Relaxed structures: Pm-3m AuZn(111) on R-3m Sb2Te3(0001)

1 cell of AuZn(111) on 1 of Sb2Te3(0001), with [1-10] along [1-210]; the film is strained by −3.6% and −3.6% in the plane and +4.6% along its normal. The learned potential PET-MAD placed the film on the substrate, for up to three pairs of terminations. DFT then relaxed up to 6 Å on each side of the interface, with the rest of the substrate held and the rest of the film rigid, and the same atoms of each slab alone.

The interface (7 Au, 6 Sb, 9 Te and 7 Zn atoms), relaxed in r2SCAN+rVV10:
29
Lattice="4.2821 0 0 -2.141 3.7084 0 0 0 56" pbc="T T F"
Te 0.005 0 6.666
Sb 2.145 1.239 8.358
Te 0.002 2.474 10.33
Sb 0 0 12.297
Te 2.141 1.236 13.999
Te 0 2.472 17.027
Sb 0 0 18.729
Te 2.141 1.236 20.702
Sb 0 2.472 22.676
Te 0 0 24.377
Te 2.141 1.236 27.406
Sb 0 2.472 29.108
Te 4.277 0.006 31.103
Sb 2.144 1.231 33.065
Te -0.014 2.489 34.804
Au -0.009 2.669 37.515
Zn -0.017 0.197 38.136
Au 2.111 1.438 39.118
Zn -0.013 2.67 40.198
Au -0.001 0.195 41.069
Zn 2.149 1.426 41.97
Au 0.005 2.665 42.966
Zn 0.005 0.193 43.913
Au 2.144 1.427 44.854
Zn 0.004 2.664 45.81
Au 0.004 0.19 46.651
Zn 2.143 1.427 47.801
Au 0.003 2.664 48.734
Zn 0.002 0.192 49.405

The strained slab of Pm-3m AuZn(111) alone (7 Au and 7 Zn atoms), relaxed in r2SCAN+rVV10:
14
Lattice="4.2821 0 0 -2.141 3.7084 0 0 0 25.6" pbc="T T F"
Au -0.028 2.696 6.892
Zn -0.031 0.226 7.277
Au 2.096 1.47 8.397
Zn -0.026 2.695 9.549
Au -0.018 0.218 10.33
Zn 2.132 1.449 11.279
Au -0.018 2.69 12.272
Zn -0.018 0.217 13.22
Au 2.122 1.452 14.161
Zn -0.018 2.688 15.117
Au -0.019 0.214 15.958
Zn 2.121 1.452 17.108
Au -0.02 2.689 18.041
Zn -0.021 0.217 18.712

The interface (7 Au, 6 Sb, 9 Te and 7 Zn atoms), relaxed in r2SCAN+rVV10:
29
Lattice="4.2821 0 0 -2.141 3.7084 0 0 0 56" pbc="T T F"
Te 0.005 0 6.74
Sb 2.145 1.239 8.431
Te 0.002 2.474 10.403
Sb 0 0 12.371
Te 2.141 1.236 14.072
Te 0 2.472 17.101
Sb 0 0 18.802
Te 2.141 1.236 20.776
Sb 0 2.472 22.75
Te 0 0 24.451
Te 2.141 1.236 27.48
Sb 0 2.472 29.181
Te 0 0.003 31.182
Sb 2.075 1.185 33.134
Te -0.023 2.476 34.879
Zn 0.479 3.042 37.436
Au 0.465 0.532 38.182
Zn 2.587 1.762 39.06
Au 0.434 2.965 40.182
Zn 0.426 0.501 41.059
Au 2.534 1.757 41.955
Zn 0.407 2.995 42.938
Au 0.407 0.523 43.886
Zn 2.547 1.76 44.843
Au 0.406 2.994 45.804
Zn 0.405 0.521 46.615
Au 2.544 1.754 47.73
Zn 0.403 2.991 48.815
Au 0.403 0.518 49.269

The strained slab of Pm-3m AuZn(111) alone (7 Au and 7 Zn atoms), relaxed in r2SCAN+rVV10:
14
Lattice="4.2821 0 0 -2.141 3.7084 0 0 0 25.6" pbc="T T F"
Zn 0.406 3.012 6.849
Au 0.415 0.534 7.508
Zn 2.56 1.764 8.487
Au 0.434 2.985 9.639
Zn 0.428 0.515 10.45
Au 2.545 1.764 11.425
Zn 0.414 2.994 12.382
Au 0.414 0.522 13.33
Zn 2.554 1.758 14.287
Au 0.413 2.993 15.248
Zn 0.412 0.52 16.06
Au 2.551 1.753 17.175
Zn 0.41 2.989 18.259
Au 0.41 0.516 18.713
